Relaxed surfaces of Se2In2Sb (R-3m)

Miller indices refer to the conventional cell with roughly a = 4.1 Å, c = 64.8 Å. A slab's termination, or an adsorbate's site, needn't be the most stable one. Unless it was free, the lattice is the bulk crystal's, which may come from another functional.

A (0001) slab (4 In, 2 Sb and 4 Se atoms), relaxed in r2SCAN+rVV10 with the first 5 atoms held:
10
Lattice="4.0516 0 0 -2.0258 3.5088 0 0 0 32.8163" pbc="T T F"
Se 2.026 1.17 11.93
In 0 0 13.184
In 0 0 15.974
Se 2.026 1.17 17.222
Se 0 0 20.354
Sb 0 0 7.154
Sb 0 2.339 8.778
In 2.026 1.17 21.604
In 2.026 1.17 24.391
Se 0 0 25.641

A (0001) slab (4 In, 2 Sb and 4 Se atoms), relaxed in r2SCAN+rVV10:
10
Lattice="4.0516 0 0 -2.0258 3.5088 0 0 0 32.8205" pbc="T T F"
Se 0 0 7.17
In 2.026 1.17 8.419
In 2.026 1.17 11.209
Se 0 0 12.462
Sb 0 2.339 15.6
Sb 2.026 1.17 17.221
Se 0 0 20.358
In 0 2.339 21.612
In 0 2.339 24.402
Se 0 0 25.651
